Relaxed structures: amorphous SiO2/HfO2 with an oxide layer of 50% Dy and 50% Zr

Each slab has the added oxide between SiO2 below and HfO2 above. Learned potentials melted, quenched and relaxed it. DFT then relaxed only its middle, for up to 12 steps.

A slab (Dy4Hf24O110Si24Zr4), relaxed in r2SCAN:
166
Lattice="10.5 0 0 0 10.5 0 0 0 29" pbc="T T F"
O 6.931 1.698 5.09
O 6.355 4.455 5.32
O 7.755 9.486 5.314
O 8.863 3.273 5.439
O 6.727 7.056 5.589
Si 7.271 3.165 5.734
O 9.401 7.14 5.677
Si 6.895 0.259 5.892
O 0.881 2.665 5.927
O 5.298 10.439 5.894
O 4.234 6.1 6.004
Si 8.002 7.991 5.976
Si 5.842 5.8 6.135
O 1.516 6.285 6.143
O 3.029 1.208 6.512
O 3.01 3.944 6.534
Si 10.006 3.238 6.576
Si 2.876 5.554 6.728
Si 10.464 6.344 6.683
Si 2.219 2.569 6.846
O 10.113 4.796 7.022
Si 4.367 0.51 7.097
O 7.133 3.147 7.347
O 7.339 0.576 7.45
O 8.03 8.326 7.561
O 6.109 5.636 7.722
O 9.803 2.257 7.895
O 5.075 1.674 8
O 10.271 7.116 8.107
O 4.183 9.731 8.059
Si 6.678 1.872 8.217
O 2.779 5.827 8.328
O 1.797 2.549 8.426
Si 8.895 7.682 8.765
Si 0.383 2.177 9.111
O 5.462 7.677 9.145
Si 6.343 6.327 9.182
O 7.927 6.606 9.439
Si 4.285 8.765 9.351
O 0.27 0.668 9.63
O 6.925 2.054 9.796
Si 2.54 6.345 9.822
O 2.928 7.933 9.757
O 9.433 8.821 9.772
O 1.044 5.889 10.317
O 0.266 3.175 10.391
O 5.994 5.434 10.475
O 4.729 9.791 10.5
Si 10.222 9.97 10.556
O 3.467 5.517 10.83
O 4.887 3.251 11.228
Si 0.493 4.633 11.183
Si 6.237 2.342 11.261
O 1.007 9.448 11.377
Si 4.806 4.884 11.457
O 9.456 4.958 11.635
O 9.21 0.084 11.668
O 7.13 9.163 11.684
Si 5.644 9.812 11.823
O 5.94 0.939 12.011
O 7.314 3.285 12.058
O 1.408 4.221 12.442
Si 8.371 9.541 12.646
Si 8.412 4.288 12.665
O 4.976 8.747 12.839
Si 1.407 9.659 12.938
O 4.832 5.279 13.017
O 9.117 8.178 13.14
O 2.373 0.494 13.158
Dy 0.922 2.195 13.161
O 2.077 8.308 13.463
O 9.309 3.241 13.616
O 7.939 5.415 13.706
O 0.139 10.24 13.767
O 7.924 10.365 14.004
O 4.722 0.217 14.32
Zr 3.799 8.741 14.454
Dy 2.608 5.069 14.612
Hf 9.447 6.857 14.601
O 2.283 2.855 14.679
O 0.568 5.83 14.747
Dy 5.924 5.894 14.885
Hf 3.174 1.108 15.231
O 10.396 1.77 15.22
Si 9.126 2.788 15.173
O 3.974 6.939 15.304
Zr 9.53 10.3 15.459
Zr 6.289 0.304 15.584
O 7.751 2.007 15.565
O 4.662 4.396 15.691
O 7.771 6.973 15.7
O 2.624 9.826 15.82
O 10.293 8.477 15.922
O 5.325 9.027 16.123
O 4.822 1.773 16.159
O 9.269 3.764 16.433
O 7.902 9.619 16.425
O 2.432 4.496 17.138
Hf 4.234 3.371 17.262
O 2.583 1.789 17.412
O 5.928 6.51 17.446
O 9.574 1.168 17.491
Dy 0.706 3.011 17.549
Zr 7.813 7.849 17.527
O 6.508 0.931 17.587
O 9.648 6.545 17.565
Hf 4.479 8.002 17.626
O 2.518 7.233 17.689
Hf 7.842 2.507 17.76
Hf 0.619 8.012 17.782
O 6.257 3.764 17.961
O 6.336 8.762 18.648
O 9.289 8.876 18.635
O 1.127 9.772 18.614
O 4.015 9.697 18.671
O 8.825 3.715 18.968
Hf 2.508 5.586 18.993
Hf 2.626 0.605 19.07
O 4.134 4.367 19.116
Hf 5.888 0.109 19.22
Hf 9.764 0.207 19.206
O 0.887 4.405 19.189
Hf 5.921 5.439 19.153
Hf 9.629 5.461 19.242
O 7.764 6.478 19.535
O 7.867 1.233 19.613
O 4.386 1.53 19.648
O 0.827 1.599 19.612
O 4.374 6.837 19.569
O 0.799 6.911 19.623
O 9.588 0.35 21.287
O 2.59 0.355 21.29
O 6.093 0.356 21.289
O 2.584 5.604 21.288
O 6.091 5.607 21.285
O 9.594 5.599 21.285
O 2.591 2.881 21.478
O 6.09 2.882 21.476
O 9.59 2.876 21.482
O 2.59 8.131 21.479
O 6.09 8.133 21.477
O 9.592 8.127 21.478
Hf 0.841 1.762 21.77
Hf 4.34 1.765 21.771
Hf 7.839 1.763 21.772
Hf 0.84 7.01 21.772
Hf 4.339 7.016 21.768
Hf 7.839 7.014 21.766
Hf 2.59 4.348 22.869
Hf 6.09 4.349 22.867
Hf 9.59 4.347 22.87
Hf 2.591 9.598 22.871
Hf 6.091 9.599 22.87
Hf 9.59 9.596 22.87
O 0.838 0.388 23.242
O 4.34 0.39 23.241
O 7.841 0.39 23.246
O 0.837 5.638 23.246
O 4.338 5.64 23.238
O 7.84 5.641 23.238
O 0.842 3.197 23.296
O 4.341 3.199 23.296
O 7.837 3.2 23.296
O 0.841 8.447 23.298
O 4.341 8.448 23.298
O 7.839 8.448 23.293

A slab (Dy4Hf24O110Si24Zr4), relaxed in r2SCAN:
166
Lattice="10.5 0 0 0 10.5 0 0 0 29" pbc="T T F"
O 0.493 5.216 5.016
O 2.573 7.153 5.204
O 10.473 7.84 5.459
O 10.097 2.412 5.619
Si 1.056 6.641 5.641
O 5.292 7.533 5.723
O 3.752 9.564 5.756
O 7.954 8.522 5.869
Si 0.107 3.94 6.008
O 7.368 5.939 6.083
Si 3.743 7.962 6.056
O 5.491 1.182 6.222
Si 6.806 7.455 6.339
O 10.063 10.273 6.346
Si 9.496 8.738 6.411
O 2.925 1.389 6.495
Si 4.159 0.345 6.648
Si 9.605 1.288 6.728
O 1.523 3.655 6.712
O 8.011 1.134 6.756
O 6.892 3.44 6.876
O 9.396 4.462 6.945
Si 7.82 4.749 7.109
Si 6.64 1.864 7.153
O 1.114 6.364 7.233
Si 2.595 2.684 7.385
O 3.295 7.754 7.62
O 3.906 3.559 7.704
O 6.683 7.696 7.951
O 9.544 8.254 7.972
O 10.08 1.79 8.222
O 5.128 5.672 8.172
O 4.412 10.347 8.184
Si 2.109 6.927 8.365
O 7.615 5.301 8.627
O 6.284 1.548 8.719
O 2.072 2.208 8.821
Si 4.027 4.717 8.825
Si 6.416 6.373 8.835
O 2.687 5.573 9.076
Si 5.148 0.594 9.424
Si 0.718 1.539 9.373
O 1.305 0.029 9.497
O 1.579 7.875 9.52
Si 9.156 8.247 9.571
O 7.803 9.151 9.701
O 4.697 4.252 10.215
O 8.889 6.848 10.313
O 6.091 7.067 10.273
O 4.225 1.482 10.427
Si 1.21 9.195 10.377
O 5.555 9.85 10.461
Si 6.582 8.596 10.575
O 10.126 9.048 10.595
O 0.127 2.138 10.749
O 6.431 1.689 11.773
Si 5.013 4.611 11.762
O 2.035 9.237 11.764
Si 4.816 1.806 11.917
O 6.52 4.989 12.094
O 3.995 5.763 12.243
Dy 8.146 6.327 12.218
O 6.984 8.496 12.165
O 4.485 3.262 12.556
O 8.695 0.419 12.742
Zr 10.255 2.518 12.668
Zr 6.707 0.011 12.773
O 4.42 0.674 13.019
O 1.561 6.581 13.053
O 1.445 2.965 13.214
O 9.405 4.756 13.18
O 0.546 0.545 13.373
Si 3.055 6.139 13.465
O 10.071 8.595 13.542
Zr 1.613 8.498 13.552
Si 9.719 10.166 13.758
O 3.593 7.545 14.135
Dy 2.424 1.324 14.253
O 6.852 0.337 14.623
O 2.949 4.92 14.581
O 9.373 2.932 14.812
Si 9.425 4.595 14.825
O 2.147 9.514 15.318
O 9.426 10.41 15.322
O 0.36 5.068 15.457
O 4.01 1.945 15.57
O 8.224 5.361 15.607
O 5.443 6.118 15.789
Dy 4.675 4.016 15.88
Si 1.892 5.174 15.915
Hf 5.582 0.907 15.97
O 1.216 1.626 16.085
Hf 4.153 7.707 16.209
O 5.272 9.4 16.248
O 6.504 2.71 16.298
Zr 9.613 1.589 16.36
O 2.384 6.618 16.37
O 2.468 4.012 16.92
Hf 7.009 5.93 17.213
Hf 1.557 9.603 17.288
O 8.127 1.059 17.727
O 10.228 3.295 17.662
O 0.205 8.288 17.704
O 5.381 4.353 17.927
O 5.428 7.366 17.928
O 0.164 0.627 17.979
Hf 1.561 2.367 18.035
O 8.045 7.412 18.015
O 3.138 8.509 17.958
O 5.575 0.92 18.054
Dy 6.653 9.257 18.182
O 2.667 0.556 18.322
Hf 6.854 2.693 18.387
O 7.888 4.528 18.379
O 3.102 2.759 19.336
Hf 9.666 7.902 19.316
O 2.95 5.975 19.436
Hf 4.203 0.948 19.523
Hf 9.577 4.079 19.454
Hf 4.136 7.551 19.52
Hf 9.389 0.663 19.553
Hf 4.171 4.472 19.57
O 8.267 9.511 19.583
O 8.297 2.461 19.819
O 10.275 5.981 19.827
O 0.42 2.501 19.948
O 5.151 9.508 19.881
O 5.531 2.565 19.99
O 5.476 6.032 20.078
O 0.275 9.535 20.054
O 4.298 0.77 21.638
O 9.549 0.767 21.634
O 4.298 4.273 21.64
O 9.55 4.268 21.63
O 4.298 7.769 21.641
O 9.547 7.767 21.631
O 1.578 0.766 21.837
O 6.828 0.766 21.824
O 1.579 4.265 21.834
O 6.828 4.266 21.825
O 1.578 7.768 21.836
O 6.825 7.764 21.832
Hf 0.465 2.516 22.119
Hf 5.713 2.515 22.115
Hf 0.466 6.016 22.116
Hf 5.711 6.014 22.123
Hf 0.464 9.515 22.119
Hf 5.713 9.516 22.118
Hf 3.052 0.766 23.226
Hf 8.299 0.764 23.216
Hf 3.051 4.266 23.227
Hf 8.301 4.263 23.215
Hf 3.051 7.766 23.227
Hf 8.302 7.762 23.217
O 4.348 2.519 23.592
O 7.155 2.513 23.639
O 9.596 2.518 23.59
O 1.905 6.017 23.647
O 4.348 6.017 23.602
O 7.156 6.012 23.645
O 9.597 6.013 23.587
O 4.35 9.518 23.596
O 7.156 9.517 23.64
O 9.597 9.512 23.59
O 1.906 2.516 23.651
O 1.907 9.517 23.65

A slab (Dy4Hf24O110Si24Zr4), relaxed in r2SCAN:
166
Lattice="10.5 0 0 0 10.5 0 0 0 29" pbc="T T F"
O 1.396 0.926 5.205
O 4.021 1.155 5.247
O 2.792 8.955 5.252
O 6.609 2.054 5.401
O 0.823 3.657 5.511
Si 2.76 0.124 5.665
O 9.337 1.757 5.652
O 4.261 6.503 5.702
O 4.731 3.863 5.775
Si 0.438 2.083 5.895
Si 5.057 2.26 5.933
O 1.676 6.366 6.099
Si 2.963 7.455 6.083
O 9.622 5.495 6.312
Si 7.914 2.068 6.406
Si 0.707 5.04 6.449
Si 5.08 5.308 6.5
O 6.716 5.609 6.513
O 8.079 3.522 7.11
Si 8.201 5.135 7.082
O 2.84 0.066 7.285
O 0.707 1.94 7.477
O 5.08 1.998 7.546
O 7.493 1.018 7.596
O 3.342 8.028 7.56
O 5.368 9.921 7.859
O 1.086 4.467 7.961
O 4.499 5.243 8.03
Si 3.788 9.513 8.053
Si 6.01 0.874 8.275
O 8.447 5.785 8.539
Si 0.792 3.009 8.68
O 9.883 2.745 9.498
Si 4.96 5.575 9.554
O 5.276 7.184 9.635
O 9.759 0.016 9.738
O 2.042 2.77 9.653
O 3.837 9.494 9.714
O 6.102 1.224 9.803
O 6.408 4.842 9.889
Si 7.848 5.623 10.062
O 1.448 9.353 10.067
Si 9.698 1.456 10.486
O 9.679 7.853 10.475
Si 10.41 9.232 10.5
O 3.818 5.133 10.632
O 6.944 9.331 10.63
Si 6.893 0.44 10.949
Si 6.045 7.936 10.87
Si 2.766 9.843 10.866
O 7.37 6.916 10.986
O 8.969 5.021 11.086
O 3.022 0.915 11.161
Si 2.044 2.169 11.15
O 1.156 5.112 11.175
O 8.268 1.288 11.252
O 0.527 1.61 11.442
Si 2.677 4.94 11.791
Si 10.288 4.97 12.054
O 5.911 0.548 12.176
O 2.573 3.298 12.215
O 5.162 7.97 12.175
O 10.361 9.527 12.201
O 2.496 9.295 12.396
Dy 8.851 7.733 12.544
O 10.259 3.657 12.992
O 2.903 5.866 13.083
O 10.304 6.239 13.098
Si 1.148 9.68 13.258
Si 5.979 1.155 13.628
O 5.999 2.779 13.611
O 7.215 7.071 13.822
O 1.095 0.654 13.956
Dy 4.638 6.963 14.069
O 4.655 0.575 14.313
O 7.317 0.614 14.374
O 0.929 8.594 14.423
Zr 0.779 2.83 14.491
O 5.438 5.074 14.903
Si 6.197 3.647 14.966
Zr 1.028 6.502 14.976
O 7.711 4.156 15.248
O 1.365 4.536 15.238
Zr 7.434 6.161 15.508
O 9.431 6.877 15.577
O 2.929 7.154 15.649
O 2.506 2.033 15.795
O 10.111 2.209 16.018
Hf 4.155 0.822 16.148
O 5.826 7.469 16.099
O 9.406 9.646 16.062
Dy 0.853 0.226 16.169
Zr 7.742 0.217 16.244
O 5.713 2.601 16.188
O 2.869 9.861 16.414
O 5.844 10.254 16.917
O 0.869 6.863 17.094
Hf 9.594 7.9 17.359
Hf 2.554 8.074 17.392
Dy 2.521 3.235 17.629
O 7.816 6.766 17.586
O 7.908 1.554 17.742
O 0.615 4.254 17.939
Hf 6.172 8.212 17.892
O 0.782 9.219 17.95
O 4.486 4.288 17.952
O 7.942 9.306 17.994
O 7.831 4.046 18.073
O 1.03 1.543 18.155
O 4.06 1.571 18.17
Hf 9.633 2.849 18.158
Hf 6.053 2.92 18.288
O 4.256 8.726 18.373
O 2.654 6.641 18.998
O 9.682 6.748 19.226
O 5.977 6.669 19.285
Hf 0.832 5.571 19.402
Hf 7.884 5.585 19.377
Hf 4.476 0.012 19.459
Hf 0.68 0.097 19.521
Hf 7.874 0.246 19.519
Hf 4.306 5.504 19.509
O 6.137 1.428 19.626
O 9.529 1.506 19.659
O 2.565 4.24 19.928
O 9.583 4.261 19.933
O 6.18 9.432 19.935
O 6.088 4.212 19.96
O 9.545 9.503 20.017
O 2.573 9.934 19.97
O 0.836 0.188 21.595
O 4.346 0.188 21.597
O 7.836 0.189 21.598
O 0.841 5.44 21.595
O 4.344 5.437 21.596
O 7.838 5.439 21.596
O 0.841 2.908 21.784
O 4.343 2.907 21.786
O 7.845 2.909 21.788
O 0.837 8.16 21.799
O 4.34 8.159 21.796
O 7.835 8.158 21.797
Hf 2.592 4.022 22.073
Hf 6.093 4.025 22.073
Hf 9.592 4.023 22.075
Hf 2.588 9.271 22.079
Hf 6.088 9.275 22.085
Hf 9.585 9.272 22.082
Hf 0.839 1.436 23.178
Hf 4.34 1.436 23.18
Hf 7.84 1.437 23.182
Hf 0.837 6.682 23.185
Hf 4.339 6.683 23.184
Hf 7.835 6.683 23.186
O 2.589 0.137 23.552
O 6.089 0.14 23.561
O 9.586 0.137 23.554
O 2.589 2.579 23.598
O 6.091 2.583 23.599
O 9.593 2.581 23.604
O 2.588 5.383 23.551
O 6.089 5.385 23.555
O 9.589 5.385 23.553
O 2.588 7.826 23.607
O 6.086 7.83 23.613
O 9.584 7.827 23.609

A slab (Dy4Hf24O110Si24Zr4), relaxed in r2SCAN:
166
Lattice="10.5 0 0 0 10.5 0 0 0 29" pbc="T T F"
O 1.267 0.123 5.322
O 0.49 7.967 5.426
O 6.557 0.323 5.516
O 2.345 2.781 5.494
O 3.813 0.568 5.634
O 9.202 10.196 5.562
O 9.549 5.747 5.814
O 5.148 8.707 5.923
Si 0.176 9.542 5.894
Si 2.338 1.19 5.951
O 1.743 5.409 5.979
O 7.135 4.186 6.14
O 4.388 4.452 6.207
Si 0.481 6.482 6.212
O 7.004 6.656 6.235
Si 5.132 10.328 6.179
Si 2.765 4.144 6.349
Si 7.849 10.387 6.447
Si 8.097 5.47 6.515
Si 6.256 7.944 6.854
Si 5.749 4.013 7.03
O 7.51 8.94 7.118
O 1.971 1.234 7.535
O 0.181 9.492 7.508
O 5.652 2.505 7.584
O 7.8 0.941 7.708
O 5.297 0.058 7.805
O 0.517 6.892 7.786
O 2.685 3.723 7.919
O 8.501 5.274 8.091
O 5.387 7.601 8.184
Si 6.307 1.23 8.356
O 5.978 4.854 8.421
Si 0.326 8.301 8.576
Si 2.272 2.344 8.664
Si 5.83 6.289 9.194
O 0.901 2.977 9.344
O 1.662 8.517 9.49
Si 8.381 5.064 9.675
O 9.593 8.363 9.656
O 3.207 1.677 9.791
O 6.294 1.249 9.958
O 2.069 5.324 10.037
O 7.259 6.253 10.008
O 7.949 3.652 10.238
O 9.958 5.253 10.169
O 4.596 6.244 10.215
O 7.036 8.909 10.193
Si 0.795 4.327 10.258
Si 8.516 8.89 10.776
Si 3.258 5.847 11.014
Dy 5.494 10.001 10.976
Si 2.049 8.632 11.052
O 3.188 9.87 11.123
Si 2.682 0.998 11.184
O 1.121 0.901 11.305
O 8.851 10.326 11.495
O 2.748 7.287 11.626
Dy 7.539 2.238 11.725
O 0.982 3.749 11.76
O 8.451 7.752 12.069
O 0.832 8.868 12.067
O 3.494 4.795 12.183
O 3.492 1.708 12.357
O 6.129 0.687 12.665
Hf 10.456 0.286 12.81
O 9.579 2.324 12.872
O 6.243 3.492 12.904
O 6.379 6.175 13.033
Si 0.025 3.68 13.076
O 6.206 8.774 13.108
Si 7.243 7.509 13.221
O 9.776 5.067 13.255
Dy 10.318 7.161 13.309
Zr 3.301 3.304 13.517
Si 6.136 4.769 13.849
Si 6.186 10.222 13.957
O 9.96 9.286 14.093
O 1.264 3.553 14.223
O 1.037 0.994 14.314
O 4.632 4.704 14.549
O 8.061 7.538 14.604
O 7.581 10.484 14.772
O 4.899 10.228 14.908
O 7.224 4.774 15.057
O 3.684 2.334 15.307
O 0.048 7.092 15.452
O 9.198 2.697 15.839
Hf 9.238 8.758 15.801
Zr 0.788 2.155 15.88
O 9.968 0.203 16.483
Hf 4.14 0.664 16.494
Zr 8.06 1.043 16.453
Dy 4.08 4.189 16.634
Zr 8.038 4.308 16.742
O 6.101 1.215 16.925
O 2.054 0.932 16.992
O 1.974 3.534 17.107
O 1.999 6.273 17.087
Si 0.42 6.706 17.052
O 9.752 5.492 17.223
O 6.108 3.836 17.381
O 0.088 8.386 17.394
O 7.808 9.485 17.366
O 3.446 9.482 17.503
O 8.082 2.435 18.09
O 7.554 5.858 18.104
O 4.129 2.325 18.176
Hf 0.68 10.225 18.169
O 0.287 1.945 18.315
O 4.231 5.522 18.488
Hf 2.208 2.414 18.762
Hf 6.083 2.279 18.873
O 0.408 6.622 18.936
Hf 2.327 5.943 19.052
O 5.45 8.005 19.095
O 5.339 0.142 19.151
Hf 7.06 9.369 19.182
Hf 5.971 5.936 19.295
Hf 9.183 5.88 19.415
Hf 3.85 9.317 19.361
O 9.738 10.467 19.417
O 2.223 0.396 19.66
Hf 9.306 1.999 19.678
O 9.432 4.031 19.831
O 7.477 0.861 19.897
O 2.129 4.09 19.866
O 6.656 4.057 19.917
O 7.761 7.503 19.927
O 2.641 7.699 19.881
O 0.648 2.332 21.498
O 5.894 2.337 21.504
O 0.64 5.836 21.502
O 5.892 5.831 21.489
O 0.641 9.326 21.504
O 5.895 9.327 21.497
O 3.172 2.33 21.697
O 8.421 2.334 21.692
O 3.166 5.831 21.691
O 8.419 5.834 21.701
O 3.169 9.329 21.692
O 8.42 9.335 21.705
Hf 2.057 0.58 21.983
Hf 7.308 0.584 21.988
Hf 2.056 4.081 21.982
Hf 7.305 4.084 21.982
Hf 2.051 7.581 21.986
Hf 7.307 7.583 21.982
Hf 4.64 2.331 23.087
Hf 9.892 2.333 23.081
Hf 4.642 5.83 23.074
Hf 9.89 5.833 23.09
Hf 4.641 9.328 23.079
Hf 9.892 9.332 23.091
O 0.685 0.583 23.454
O 3.494 0.579 23.51
O 5.934 0.58 23.455
O 8.745 0.59 23.516
O 0.685 4.084 23.454
O 3.494 4.082 23.508
O 5.935 4.088 23.454
O 8.743 4.081 23.511
O 0.684 7.583 23.464
O 3.493 7.581 23.506
O 5.934 7.577 23.45
O 8.742 7.584 23.516

A slab (Dy4Hf24O110Si24Zr4), relaxed in r2SCAN:
166
Lattice="10.5 0 0 0 10.5 0 0 0 29" pbc="T T F"
O 7.506 3.908 5.006
O 5.923 6.235 5.196
O 10.264 2.8 5.284
Si 8.931 3.667 5.793
O 4.933 3.802 5.84
Si 6.281 4.722 5.768
O 3.517 6.931 5.825
O 5.306 8.948 5.838
O 1.143 0.468 5.914
O 2.437 2.69 5.92
O 4.754 1.205 6.132
O 9.44 5.187 6.103
Si 5.055 7.336 6.062
Si 0.943 2.064 6.199
O 1.452 8.335 6.32
Si 3.985 2.627 6.469
O 1.377 5.684 6.645
Si 2.263 7.018 6.828
Si 4.836 10.209 6.797
Si 1.723 9.815 6.899
O 8.547 2.899 7.176
O 3.308 9.922 7.224
O 6.855 5.044 7.257
Si 10.419 5.594 7.324
O 5.298 7.05 7.649
O 0.447 2.175 7.769
O 3.798 2.827 8.073
O 10.167 6.987 8.1
O 5.816 10.239 8.102
Si 6.586 6.3 8.241
O 7.691 7.498 8.306
O 1.031 9.946 8.321
Si 9.658 3 8.354
O 2.628 7.058 8.409
O 10.247 4.505 8.506
Si 9.007 7.194 9.208
Si 3.658 2.162 9.579
Si 6.068 0.187 9.657
O 2.537 0.979 9.705
O 9.379 2.472 9.806
O 6.245 5.795 9.761
Si 1.4 10.376 9.82
O 5 1.342 9.982
O 8.762 5.801 10.02
Si 2.526 7.519 9.956
O 7.455 0.921 10.105
O 3.995 8.128 10.177
O 9.272 8.322 10.299
O 1.616 8.842 10.446
O 3.358 3.305 10.633
O 6.118 9.365 10.614
Si 8.11 2.237 10.743
O 7.248 3.606 10.713
Si 7.423 5.226 10.725
O 0.266 0.33 10.898
O 2.067 6.326 10.886
Si 4.853 8.701 11.39
Zr 10.066 9.227 11.813
Dy 2.193 4.488 11.857
O 0.296 3.635 12.102
O 8.611 2.082 12.301
O 7.538 5.733 12.254
O 5.084 7.348 12.337
O 4.265 9.814 12.362
O 5.278 4.616 12.926
Si 9.786 2.921 13.055
O 0.621 8.295 13.235
O 8.729 9.675 13.233
Si 4.718 6.116 13.272
O 3.223 5.6 13.711
O 2.496 2.625 13.843
O 1.953 10.483 13.926
O 9.097 4.063 14.043
Hf 7.163 4.875 13.978
O 0.014 1.901 14.168
Si 1.506 8.911 14.395
Dy 4.376 9.954 14.42
Si 1.587 1.466 14.5
Zr 4.312 3.313 14.542
O 2.957 8.24 14.577
O 6.493 10.31 14.612
O 6.375 3.204 14.655
O 5.573 6.391 14.689
Si 8.045 9.844 14.669
O 4.492 1.494 15.316
O 8.659 0.598 15.544
O 0.954 6.317 15.541
O 7.906 5.792 15.643
O 8 8.486 15.581
Zr 9.931 5.214 15.706
Dy 3.056 6.418 15.805
O 0.876 9.035 15.888
O 1.442 1.182 16.11
Dy 6.659 1.597 16.072
O 4.058 4.295 16.217
O 0.614 3.691 16.252
Zr 6.65 7.313 16.381
Hf 10.012 1.857 16.472
O 4.806 8.361 16.481
O 8.416 3.047 16.653
Hf 1.199 9.776 17.657
O 9.645 5.254 17.77
O 6.184 5.604 17.818
O 9.947 0.262 17.852
O 6.147 0.394 17.916
O 6.119 3.033 17.937
O 2.755 5.628 17.945
O 3.091 10.447 18.009
Hf 4.364 4.059 18.302
Hf 7.866 4.238 18.262
Hf 0.98 4.317 18.255
O 6.681 8.124 18.328
Hf 4.913 9.366 18.265
O 10.404 2.684 18.539
O 2.575 2.984 18.466
O 1.532 8.144 18.708
O 4.367 7.861 19.513
Hf 2.977 1.317 19.598
Hf 6.33 1.547 19.58
O 8.061 2.66 19.559
Hf 6.152 6.644 19.607
Hf 2.607 6.783 19.611
Hf 9.608 1.202 19.655
O 4.574 2.607 19.812
O 1.091 0.416 19.946
O 1.199 5.293 20.021
O 4.508 5.348 19.956
O 7.717 5.385 19.968
O 4.626 0.088 20.063
O 7.942 0.171 20.096
O 2.767 1.335 21.715
O 6.268 1.339 21.715
O 9.768 1.334 21.716
O 2.766 6.582 21.699
O 6.264 6.586 21.698
O 9.77 6.583 21.702
O 2.767 4.053 21.9
O 6.269 4.058 21.902
O 9.771 4.053 21.898
O 2.766 9.308 21.906
O 6.268 9.311 21.91
O 9.766 9.307 21.906
Hf 1.019 5.17 22.181
Hf 4.517 5.169 22.18
Hf 8.021 5.169 22.179
Hf 1.017 10.422 22.198
Hf 4.517 10.422 22.197
Hf 8.018 10.423 22.2
Hf 2.768 2.585 23.297
Hf 6.269 2.587 23.297
Hf 9.77 2.587 23.297
Hf 2.766 7.829 23.288
Hf 6.266 7.829 23.288
Hf 9.767 7.831 23.29
O 1.021 1.288 23.674
O 4.519 1.287 23.673
O 8.018 1.29 23.674
O 1.018 3.732 23.716
O 4.517 3.73 23.713
O 8.021 3.732 23.712
O 1.02 6.533 23.658
O 4.516 6.532 23.656
O 8.015 6.535 23.652
O 1.015 8.975 23.719
O 4.515 8.973 23.718
O 8.018 8.975 23.721
